Relaxed structures: I4/mcm Hf2Si(211) on Fm-3m CaS(100)

3 cells of Hf2Si(211) on 8 of CaS(100), with [11-3] along [01-3]; the film is strained by +1.7% and −2.2% in the plane and +0.4% along its normal. The learned potential PET-MAD placed the film on the substrate, for up to three pairs of terminations. DFT then relaxed up to 6 Å on each side of the interface, with the rest of the substrate held and the rest of the film rigid, and the same atoms of each slab alone.

The interface (56 Ca, 60 Hf, 56 S and 30 Si atoms), relaxed in r2SCAN+rVV10:
202
Lattice="4.0193 8.0386 0 -12.0579 8.0386 0 0 0 44.8" pbc="T T F"
S -2.006 2.008 6.904
S -6.026 6.027 6.904
S -2.007 6.027 6.904
S 2.013 6.027 6.904
S -10.045 10.046 6.904
S -6.026 10.046 6.904
S -2.006 10.046 6.904
S -6.026 14.066 6.904
Ca -4.016 4.017 6.985
Ca 0.003 4.017 6.985
Ca -12.054 8.036 6.985
Ca -8.035 8.036 6.985
Ca -4.016 8.036 6.985
Ca 0.003 8.036 6.985
Ca -8.035 12.055 6.985
Ca -4.016 12.055 6.985
Ca -2.007 2.009 9.744
Ca -6.027 6.028 9.744
Ca -2.007 6.028 9.744
Ca 2.012 6.028 9.744
Ca -10.046 10.048 9.744
Ca -6.027 10.048 9.744
Ca -2.007 10.048 9.744
Ca -6.027 14.067 9.744
S 0 -0.001 9.779
S -4.019 4.019 9.779
S 0.001 4.019 9.779
S -8.038 8.038 9.779
S -4.019 8.038 9.779
S 0 8.038 9.779
S -8.038 12.057 9.779
S -4.019 12.057 9.779
Ca 0 0 12.601
S -2.01 2.01 12.601
Ca -4.019 4.019 12.601
Ca 0 4.019 12.601
S -6.029 6.029 12.601
S -2.01 6.029 12.601
S 2.01 6.029 12.601
Ca -8.039 8.039 12.601
Ca -4.019 8.039 12.601
Ca 0 8.039 12.601
S -10.048 10.048 12.601
S -6.029 10.048 12.601
S -2.01 10.048 12.601
Ca -8.039 12.058 12.601
Ca -4.019 12.058 12.601
S -6.029 14.068 12.601
S 0 0 15.444
Ca -2.01 2.01 15.444
S -4.019 4.019 15.444
S 0 4.019 15.444
Ca -6.029 6.029 15.444
Ca -2.01 6.029 15.444
Ca 2.01 6.029 15.444
S -8.039 8.039 15.444
S -4.019 8.039 15.444
S 0 8.039 15.444
Ca -10.048 10.048 15.444
Ca -6.029 10.048 15.444
Ca -2.01 10.048 15.444
S -8.039 12.058 15.444
S -4.019 12.058 15.444
Ca -6.029 14.068 15.444
Ca 0 0 18.286
S -2.01 2.01 18.286
Ca -4.019 4.019 18.286
Ca 0 4.019 18.286
S -6.029 6.029 18.286
S -2.01 6.029 18.286
S 2.01 6.029 18.286
Ca -8.039 8.039 18.286
Ca -4.019 8.039 18.286
Ca 0 8.039 18.286
S -10.048 10.048 18.286
S -6.029 10.048 18.286
S -2.01 10.048 18.286
Ca -8.039 12.058 18.286
Ca -4.019 12.058 18.286
S -6.029 14.068 18.286
Ca -6.021 6.002 21.039
Ca -10.02 10.079 21.026
Ca -6.022 10.069 21
Ca -6.018 14.061 21.023
S 0.005 4.06 21.122
S -12.006 8.028 21.124
S -8.03 7.953 21.123
S -4.049 7.992 21.116
S -8.01 12.129 21.099
Ca -1.984 1.998 21.177
S -4.034 4.015 21.195
Ca -2.007 6.049 21.184
Ca 2.027 6.07 21.169
S 0.001 8.053 21.21
Ca -2.039 10.034 21.205
S -4.01 12.124 21.215
S -6.114 10.043 23.577
S -9.932 10.086 23.661
S -1.837 2.003 23.996
Ca -3.925 3.844 24.044
Ca 0.125 3.999 23.95
S 2.194 6.093 24.043
Ca -11.887 8.163 23.981
Ca -8.019 8.165 23.96
Ca -4.164 8.154 23.983
S -2.17 10.038 23.992
Ca -8.034 11.981 24.005
S -2.133 6.052 24.062
Ca 0.02 8.074 24.228
Ca -4.147 11.921 24.264
S -6.055 6.056 25.003
S -5.988 14.125 24.992
Si -10.81 10.208 26.477
Si -5.431 10.168 26.459
Hf -2.509 6.458 26.614
Hf 2.533 6.481 26.639
Si -0.083 10.201 26.575
Hf -1.411 1.627 26.819
Hf -8.041 6.5 26.826
Hf -2.684 9.611 26.872
Hf -5.375 4.504 27.039
Hf -6.652 12.54 27.081
Hf 0.004 4.468 27.216
Hf -7.986 9.676 27.204
Hf -10.715 7.678 27.403
Hf -5.265 7.654 27.431
Si -9.372 11.969 27.548
Si -2.702 3.92 27.621
Hf 0.057 7.711 27.58
Si -3.998 11.92 27.618
Si -6.679 5.807 29.004
Si -1.365 5.85 29.028
Si -8.051 13.882 28.954
Hf -10.802 10.217 29.23
Hf -5.449 10.191 29.231
Hf -0.092 10.221 29.273
Hf -2.712 8.16 29.509
Hf 2.649 8.169 29.493
Hf -4.014 5.342 29.643
Hf -8.076 8.109 29.56
Hf -5.353 13.386 29.634
Hf 1.342 5.358 29.664
Hf -1.301 3.286 30.01
Hf -8 11.316 29.965
Hf -2.64 11.32 30.008
Si -10.772 7.648 30.207
Si -5.38 7.648 30.23
Si -0.036 7.657 30.28
Si -9.438 9.486 31.52
Si -4.079 9.486 31.52
Si 1.28 9.486 31.52
Hf -6.837 5.826 31.752
Hf -1.478 5.826 31.752
Hf -8.177 13.865 31.752
Hf -4.098 3.761 32.083
Hf 1.261 3.761 32.083
Hf -5.437 11.799 32.083
Hf -0.063 0.963 32.227
Hf -6.762 9.002 32.227
Hf -1.403 9.002 32.227
Hf -9.382 6.936 32.558
Hf -4.023 6.936 32.558
Hf 1.336 6.936 32.558
Si -1.422 3.277 32.79
Si -8.12 11.315 32.79
Si -2.761 11.315 32.79
Si -5.469 5.102 34.059
Si -0.109 5.102 34.059
Si -6.808 13.141 34.059
Hf -9.551 9.481 34.337
Hf -4.192 9.481 34.337
Hf 1.167 9.481 34.337
Hf -6.847 7.414 34.665
Hf -1.488 7.414 34.665
Hf -8.187 15.452 34.665
Hf -2.797 4.619 34.785
Hf -9.495 12.658 34.785
Hf -4.136 12.658 34.785
Hf -0.048 2.535 35.101
Hf -6.746 10.574 35.101
Hf -1.387 10.574 35.101
Si -9.531 6.924 35.315
Si -4.172 6.924 35.315
Si 1.187 6.924 35.315
Si -8.182 8.801 36.717
Si -2.823 8.801 36.717
Si 2.536 8.801 36.717
Hf -5.584 5.059 36.83
Hf -0.225 5.059 36.83
Hf -6.924 13.097 36.83
Hf -2.855 3.043 37.198
Hf -9.554 11.082 37.198
Hf -4.195 11.082 37.198
Hf -10.898 8.237 37.263
Hf -5.539 8.237 37.263
Hf -0.18 8.237 37.263
Hf -8.195 6.215 37.543
Hf -2.836 6.216 37.543
Hf 2.523 6.216 37.543
Si -0.117 2.551 37.908
Si -6.816 10.59 37.908
Si -1.457 10.59 37.908

The strained slab of I4/mcm Hf2Si(211) alone (60 Hf and 30 Si atoms), relaxed in r2SCAN+rVV10:
90
Lattice="4.0193 8.0386 0 -12.0579 8.0386 0 0 0 25.6" pbc="T T F"
Si -10.744 10.177 7.045
Si -5.385 10.177 7.045
Si -0.026 10.177 7.045
Hf -7.998 6.593 7.433
Hf -2.639 6.593 7.433
Hf 2.72 6.593 7.433
Hf -5.313 4.546 7.661
Hf 0.046 4.546 7.661
Hf -6.653 12.584 7.661
Hf -1.282 1.703 7.769
Hf -7.981 9.742 7.769
Hf -2.621 9.742 7.769
Hf -10.627 7.696 8.137
Hf -5.268 7.696 8.137
Hf 0.091 7.696 8.137
Si -2.656 3.967 8.242
Si -9.355 12.006 8.242
Si -3.996 12.006 8.242
Si -6.667 5.839 9.644
Si -1.308 5.839 9.644
Si -8.007 13.878 9.644
Hf -10.78 10.226 9.86
Hf -5.42 10.226 9.86
Hf -0.061 10.226 9.86
Hf -8.043 8.145 10.188
Hf -2.684 8.145 10.188
Hf 2.675 8.145 10.188
Hf -3.984 5.368 10.284
Hf 1.375 5.367 10.284
Hf -5.324 13.406 10.284
Hf -1.276 3.281 10.618
Hf -7.974 11.32 10.618
Hf -2.615 11.32 10.618
Si -10.726 7.664 10.899
Si -5.367 7.664 10.899
Si -0.008 7.664 10.899
Si -9.412 9.497 12.165
Si -4.053 9.497 12.165
Si 1.306 9.497 12.165
Hf -6.811 5.837 12.396
Hf -1.452 5.837 12.396
Hf -8.151 13.875 12.396
Hf -4.072 3.771 12.727
Hf 1.287 3.771 12.727
Hf -5.412 11.81 12.727
Hf -0.038 0.974 12.872
Hf -6.736 9.012 12.872
Hf -1.377 9.012 12.872
Hf -9.356 6.947 13.202
Hf -3.997 6.947 13.202
Hf 1.362 6.947 13.202
Si -1.396 3.288 13.434
Si -8.095 11.326 13.434
Si -2.735 11.326 13.434
Si -5.443 5.113 14.703
Si -0.084 5.113 14.703
Si -6.782 13.151 14.703
Hf -9.525 9.492 14.982
Hf -4.166 9.492 14.982
Hf 1.193 9.492 14.982
Hf -6.821 7.424 15.31
Hf -1.462 7.424 15.31
Hf -8.161 15.463 15.31
Hf -2.771 4.63 15.429
Hf -9.47 12.669 15.429
Hf -4.11 12.669 15.429
Hf -0.022 2.546 15.746
Hf -6.721 10.584 15.746
Hf -1.361 10.584 15.746
Si -9.505 6.935 15.959
Si -4.146 6.935 15.959
Si 1.213 6.935 15.959
Si -8.156 8.812 17.362
Si -2.797 8.812 17.362
Si 2.562 8.812 17.362
Hf -5.558 5.069 17.475
Hf -0.199 5.069 17.475
Hf -6.898 13.108 17.475
Hf -2.829 3.054 17.842
Hf -9.528 11.093 17.842
Hf -4.169 11.093 17.842
Hf -10.872 8.248 17.907
Hf -5.513 8.248 17.907
Hf -0.154 8.248 17.907
Hf -8.17 6.226 18.187
Hf -2.811 6.226 18.187
Hf 2.549 6.226 18.187
Si -0.091 2.562 18.552
Si -6.79 10.601 18.552
Si -1.431 10.601 18.552
